Relaxed structures from a DFT study of these cases:
- pseudomorphic Ag on Rh(110)
- Ag (Fm-3m)

They can include metastable forms and reference structures, such as a clean host or a free molecule. Learned potentials proposed many of the starting structures, and made any amorphous part.

A clean slab (Rh11, net moment 2.5 μB), relaxed in r2SCAN+rVV10 with the first 3 atoms held:
11
Lattice="2.6787 0 0 0 3.7882 0 0 0 35.4" pbc="T T F"
Rh 0 0 2
Rh 1.339 1.894 3.339
Rh 0 0 4.679
Rh 1.339 1.894 6.038
Rh 0 0 7.338
Rh 1.339 1.894 8.691
Rh 0 0 10.046
Rh 1.339 1.894 11.346
Rh 0 0 12.698
Rh 1.339 1.894 14.086
Rh 0 0 15.282

Whole layers (AgRh11, net moment 1.5 μB), relaxed in r2SCAN+rVV10 with the first 3 atoms held:
12
Lattice="2.6787 0 0 0 3.7882 0 0 0 35.4" pbc="T T F"
Rh 0 0 2
Rh 1.339 1.894 3.339
Rh 0 0 4.679
Rh 1.339 1.894 6.034
Rh 0 0 7.346
Rh 1.339 1.894 8.694
Rh 0 0 10.034
Rh 1.339 1.894 11.357
Rh 0 0 12.697
Rh 1.339 1.894 14.047
Rh 0 0 15.341
Ag 1.339 1.894 16.906

A clean slab (Rh11), relaxed in PBEsol with the first 3 atoms held:
11
Lattice="2.673 0 0 0 3.7802 0 0 0 35.3253" pbc="T T F"
Rh 0 0 1.996
Rh 1.337 1.89 3.332
Rh 0 0 4.669
Rh 1.337 1.89 6.022
Rh 0 0 7.321
Rh 1.337 1.89 8.672
Rh 0 0 10.021
Rh 1.337 1.89 11.322
Rh 0 0 12.674
Rh 1.337 1.89 14.043
Rh 0 0 15.236

Whole layers (AgRh11), relaxed in PBEsol with the first 3 atoms held:
12
Lattice="2.673 0 0 0 3.7802 0 0 0 35.3253" pbc="T T F"
Rh 0 0 1.996
Rh 1.337 1.89 3.332
Rh 0 0 4.669
Rh 1.337 1.89 6.017
Rh 0 0 7.326
Rh 1.337 1.89 8.671
Rh 0 0 10.007
Rh 1.337 1.89 11.332
Rh 0 0 12.667
Rh 1.337 1.89 14.011
Rh 0 0 15.305
Ag 1.337 1.89 16.842

A clean slab (Rh11), relaxed in rev-vdW-DF2 with the first 3 atoms held:
11
Lattice="2.6953 0 0 0 3.8117 0 0 0 35.6195" pbc="T T F"
Rh 0 0 2.012
Rh 1.348 1.906 3.36
Rh 0 0 4.708
Rh 1.348 1.906 6.074
Rh 0 0 7.382
Rh 1.348 1.906 8.744
Rh 0 0 10.105
Rh 1.348 1.906 11.415
Rh 0 0 12.78
Rh 1.348 1.906 14.159
Rh 0 0 15.368

Whole layers (AgRh11), relaxed in rev-vdW-DF2 with the first 3 atoms held:
12
Lattice="2.6953 0 0 0 3.8117 0 0 0 35.6195" pbc="T T F"
Rh 0 0 2.012
Rh 1.348 1.906 3.36
Rh 0 0 4.708
Rh 1.348 1.906 6.069
Rh 0 0 7.388
Rh 1.348 1.906 8.744
Rh 0 0 10.091
Rh 1.348 1.906 11.425
Rh 0 0 12.772
Rh 1.348 1.906 14.132
Rh 0 0 15.432
Ag 1.348 1.906 17.009

A clean slab (Rh11), relaxed in RPBE with the first 3 atoms held:
11
Lattice="2.725 0 0 0 3.8538 0 0 0 36.0131" pbc="T T F"
Rh 0 0 2.035
Rh 1.363 1.927 3.397
Rh 0 0 4.76
Rh 1.363 1.927 6.143
Rh 0 0 7.462
Rh 1.363 1.927 8.841
Rh 0 0 10.218
Rh 1.363 1.927 11.539
Rh 0 0 12.922
Rh 1.363 1.927 14.318
Rh 0 0 15.534

Whole layers (AgRh11), relaxed in RPBE with the first 3 atoms held:
12
Lattice="2.725 0 0 0 3.8538 0 0 0 36.0131" pbc="T T F"
Rh 0 0 2.035
Rh 1.363 1.927 3.397
Rh 0 0 4.76
Rh 1.363 1.927 6.138
Rh 0 0 7.469
Rh 1.363 1.927 8.84
Rh 0 0 10.204
Rh 1.363 1.927 11.551
Rh 0 0 12.912
Rh 1.363 1.927 14.291
Rh 0 0 15.599
Ag 1.363 1.927 17.23

Whole layers (Ag2Rh11), relaxed in PBEsol with the first 3 atoms held:
13
Lattice="2.673 0 0 0 3.7802 0 0 0 35.3253" pbc="T T F"
Rh 0 0 1.996
Rh 1.337 1.89 3.332
Rh 0 0 4.669
Rh 1.337 1.89 6.02
Rh 0.001 0 7.321
Rh 1.337 1.89 8.671
Rh 0.001 0 10.012
Rh 1.338 1.89 11.322
Rh 0.001 0 12.679
Rh 1.337 1.89 14.012
Rh 0.001 0 15.294
Ag 1.337 1.89 16.852
Ag 0.001 0 18.354

Whole layers (Ag2Rh11), relaxed in rev-vdW-DF2 with the first 3 atoms held:
13
Lattice="2.6953 0 0 0 3.8117 0 0 0 35.6195" pbc="T T F"
Rh 0 0 2.012
Rh 1.348 1.906 3.36
Rh 0 0 4.708
Rh 1.348 1.906 6.073
Rh 0.001 0 7.383
Rh 1.35 1.906 8.744
Rh 0.003 0 10.097
Rh 1.351 1.906 11.417
Rh 0.003 0 12.786
Rh 1.351 1.906 14.132
Rh 0.003 0 15.423
Ag 1.35 1.906 17.009
Ag 0.003 0 18.562

Whole layers (Ag2Rh11), relaxed in RPBE with the first 3 atoms held:
13
Lattice="2.725 0 0 0 3.8538 0 0 0 36.0131" pbc="T T F"
Rh 0 0 2.035
Rh 1.363 1.927 3.397
Rh 0 0 4.76
Rh 1.363 1.927 6.142
Rh 0.001 0 7.464
Rh 1.365 1.927 8.84
Rh 0.003 0 10.21
Rh 1.366 1.927 11.542
Rh 0.003 0 12.927
Rh 1.365 1.927 14.29
Rh 0.002 0 15.587
Ag 1.363 1.927 17.224
Ag 0.001 0 18.852

Whole layers (Ag2Rh11, net moment 1.3 μB), relaxed in r2SCAN+rVV10 with the first 3 atoms held:
13
Lattice="2.6787 0 0 0 3.7882 0 0 0 35.4" pbc="T T F"
Rh 0 0 2
Rh 1.339 1.894 3.339
Rh 0 0 4.679
Rh 1.339 1.894 6.037
Rh 0 0 7.339
Rh 1.339 1.894 8.693
Rh 2.678 0 10.038
Rh 1.339 1.894 11.346
Rh 2.678 0 12.71
Rh 1.339 1.894 14.047
Rh 2.678 0 15.329
Ag 1.338 1.894 16.906
Ag 2.678 0 18.436

Whole layers (Ag2Rh11, net moment 1.4 μB), relaxed in r2SCAN+rVV10 with the first 3 atoms held:
13
Lattice="2.6787 0 0 0 3.7882 0 0 0 35.4" pbc="T T F"
Rh 0 0 2
Rh 1.339 1.894 3.339
Rh 0 0 4.679
Rh 1.339 1.894 6.036
Rh 0 0 7.341
Rh 1.339 1.894 8.691
Rh 0 0 10.038
Rh 1.339 1.894 11.347
Rh 0 0 12.706
Rh 1.339 1.894 14.044
Rh 0 0 15.327
Ag 1.339 1.894 16.892
Ag 1.339 0 18.784

Whole layers (Ag2Rh11, net moment 1.4 μB), relaxed in r2SCAN+rVV10 with the first 3 atoms held:
13
Lattice="2.6787 0 0 0 3.7882 0 0 0 35.4" pbc="T T F"
Rh 0 0 2
Rh 1.339 1.894 3.339
Rh 0 0 4.679
Rh 1.339 1.894 6.036
Rh 0 0 7.34
Rh 1.339 1.894 8.694
Rh 0 0 10.035
Rh 1.339 1.894 11.355
Rh 0 0 12.702
Rh 1.339 1.894 14.069
Rh 0 0 15.296
Ag 0 1.894 17.182
Ag 1.339 0 18.705

Whole layers (Ag2Rh11, net moment 1.5 μB), relaxed in r2SCAN+rVV10 with the first 3 atoms held:
13
Lattice="2.6787 0 0 0 3.7882 0 0 0 35.4" pbc="T T F"
Rh 0 0 2
Rh 1.339 1.894 3.339
Rh 0 0 4.679
Rh 1.339 1.894 6.036
Rh 0 0 7.342
Rh 1.339 1.894 8.694
Rh 0 0 10.036
Rh 1.339 1.894 11.357
Rh 0 0 12.697
Rh 1.339 1.894 14.072
Rh 0 0 15.295
Ag 0 1.894 17.182
Ag 0 0 19.089

Whole layers (Ag3Rh11), relaxed in PBEsol with the first 3 atoms held:
14
Lattice="2.673 0 0 0 3.7802 0 0 0 35.3253" pbc="T T F"
Rh 0 0 1.996
Rh 1.337 1.89 3.332
Rh 0 0 4.669
Rh 1.336 1.89 6.016
Rh 0 0 7.323
Rh 1.336 1.89 8.671
Rh 2.673 0 10.006
Rh 1.336 1.89 11.327
Rh 2.672 0 12.673
Rh 1.336 1.89 14.009
Rh 2.672 0 15.304
Ag 1.336 1.89 16.845
Ag 2.672 0 18.419
Ag 1.336 1.89 19.96

Whole layers (Ag3Rh11), relaxed in rev-vdW-DF2 with the first 3 atoms held:
14
Lattice="2.6953 0 0 0 3.8117 0 0 0 35.6195" pbc="T T F"
Rh 0 0 2.012
Rh 1.348 1.906 3.36
Rh 0 0 4.708
Rh 1.348 1.906 6.068
Rh 0 0 7.385
Rh 1.348 1.906 8.744
Rh 0 0 10.09
Rh 1.347 1.906 11.421
Rh 0 0 12.78
Rh 1.347 1.906 14.128
Rh 2.695 0 15.432
Ag 1.347 1.906 16.999
Ag 2.695 0 18.611
Ag 1.347 1.906 20.208

Whole layers (Ag3Rh11), relaxed in RPBE with the first 3 atoms held:
14
Lattice="2.725 0 0 0 3.8538 0 0 0 36.0131" pbc="T T F"
Rh 0 0 2.035
Rh 1.363 1.927 3.397
Rh 0 0 4.76
Rh 1.362 1.927 6.136
Rh 2.725 0 7.465
Rh 1.362 1.927 8.84
Rh 2.724 0 10.203
Rh 1.362 1.927 11.545
Rh 2.724 0 12.921
Rh 1.362 1.927 14.286
Rh 2.724 0 15.595
Ag 1.362 1.927 17.213
Ag 2.725 0 18.908
Ag 1.362 1.927 20.584

Whole layers (Ag3Rh11, net moment 1.5 μB), relaxed in r2SCAN+rVV10 with the first 3 atoms held:
14
Lattice="2.6787 0 0 0 3.7882 0 0 0 35.4" pbc="T T F"
Rh 0 0 2
Rh 1.339 1.894 3.339
Rh 0 0 4.679
Rh 1.339 1.894 6.033
Rh 0 0 7.339
Rh 1.339 1.894 8.694
Rh 0 0 10.034
Rh 1.339 1.894 11.345
Rh 0 0 12.705
Rh 1.339 1.894 14.041
Rh 0 0 15.329
Ag 1.339 1.894 16.883
Ag 1.339 0 18.794
Ag 1.339 1.894 20.702

Whole layers (Ag3Rh11, net moment 1.5 μB), relaxed in r2SCAN+rVV10 with the first 3 atoms held:
14
Lattice="2.6787 0 0 0 3.7882 0 0 0 35.4" pbc="T T F"
Rh 0 0 2
Rh 1.339 1.894 3.339
Rh 0 0 4.679
Rh 1.34 1.894 6.033
Rh 0 0 7.342
Rh 1.339 1.894 8.694
Rh 0 0 10.032
Rh 1.339 1.894 11.352
Rh 2.678 0 12.704
Rh 1.339 1.894 14.044
Rh 2.678 0 15.339
Ag 1.339 1.894 16.897
Ag 0.002 0 18.496
Ag 1.342 1.894 20.071

Whole layers (Ag3Rh11, net moment 1.5 μB), relaxed in r2SCAN+rVV10 with the first 3 atoms held:
14
Lattice="2.6787 0 0 0 3.7882 0 0 0 35.4" pbc="T T F"
Rh 0 0 2
Rh 1.339 1.894 3.339
Rh 0 0 4.679
Rh 1.339 1.894 6.035
Rh 0 0 7.338
Rh 1.339 1.894 8.696
Rh 0 0 10.032
Rh 1.339 1.894 11.35
Rh 0 0 12.697
Rh 1.339 1.894 14.076
Rh 0 0 15.296
Ag 0 1.894 17.166
Ag 1.339 0 18.735
Ag 1.339 1.894 20.658

Whole layers (Ag3Rh11, net moment 1.5 μB), relaxed in r2SCAN+rVV10 with the first 3 atoms held:
14
Lattice="2.6787 0 0 0 3.7882 0 0 0 35.4" pbc="T T F"
Rh 0 0 2
Rh 1.339 1.894 3.339
Rh 0 0 4.679
Rh 1.339 1.894 6.036
Rh 0 0 7.34
Rh 1.339 1.894 8.696
Rh 0 0 10.035
Rh 1.339 1.894 11.353
Rh 0 0 12.696
Rh 1.339 1.894 14.084
Rh 0 0 15.296
Ag 0 1.894 17.175
Ag 0 0 19.116
Ag 1.339 1.894 20.662

Whole layers (Ag3Rh11, net moment 1.5 μB), relaxed in r2SCAN+rVV10 with the first 3 atoms held:
14
Lattice="2.6787 0 0 0 3.7882 0 0 0 35.4" pbc="T T F"
Rh 0 0 2
Rh 1.339 1.894 3.339
Rh 0 0 4.679
Rh 1.339 1.894 6.036
Rh 0 0 7.339
Rh 1.339 1.894 8.696
Rh 0 0 10.034
Rh 1.339 1.894 11.351
Rh 0 0 12.696
Rh 1.339 1.894 14.079
Rh 0 0 15.293
Ag 0 1.894 17.168
Ag 0 0 19.091
Ag 0 1.894 21.002

Whole layers (AgRh11, net moment 2.8 μB), relaxed in r2SCAN+rVV10 with the first 3 atoms held:
12
Lattice="2.6787 0 0 0 3.7882 0 0 0 35.4" pbc="T T F"
Rh 0 0 2
Rh 1.339 1.894 3.339
Rh 0 0 4.679
Rh 1.339 1.894 6.026
Rh 0 0 7.349
Rh 1.339 1.894 8.681
Rh 0 0 10.017
Rh 1.339 1.894 11.374
Rh 0 0 12.69
Rh 1.339 1.894 14.025
Ag 0 0 15.513
Rh 1.339 1.894 16.838

Whole layers (AgRh11, net moment 0.4 μB), relaxed in PBEsol with the first 3 atoms held:
12
Lattice="2.673 0 0 0 3.7802 0 0 0 35.3253" pbc="T T F"
Rh 0 0 1.996
Rh 1.337 1.89 3.332
Rh 0 0 4.669
Rh 1.337 1.89 6.012
Rh 0 0 7.331
Rh 1.337 1.89 8.663
Rh 0 0 9.998
Rh 1.337 1.89 11.354
Rh 0 0 12.664
Rh 1.337 1.89 13.997
Ag 0 0 15.467
Rh 1.337 1.89 16.756

Whole layers (AgRh11, net moment 0.7 μB), relaxed in rev-vdW-DF2 with the first 3 atoms held:
12
Lattice="2.6953 0 0 0 3.8117 0 0 0 35.6195" pbc="T T F"
Rh 0 0 2.012
Rh 1.348 1.906 3.36
Rh 0 0 4.708
Rh 1.348 1.906 6.063
Rh 0 0 7.392
Rh 1.348 1.906 8.735
Rh 0 0 10.08
Rh 1.348 1.906 11.447
Rh 0 0 12.77
Rh 1.348 1.906 14.111
Ag 0 0 15.605
Rh 1.348 1.906 16.926

Whole layers (AgRh11, net moment 1.1 μB), relaxed in RPBE with the first 3 atoms held:
12
Lattice="2.725 0 0 0 3.8538 0 0 0 36.0131" pbc="T T F"
Rh 0 0 2.035
Rh 1.363 1.927 3.397
Rh 0 0 4.76
Rh 1.363 1.927 6.131
Rh 0 0 7.474
Rh 1.363 1.927 8.831
Rh 0 0 10.191
Rh 1.363 1.927 11.573
Rh 0 0 12.911
Rh 1.363 1.927 14.265
Ag 0 0 15.797
Rh 1.363 1.927 17.153
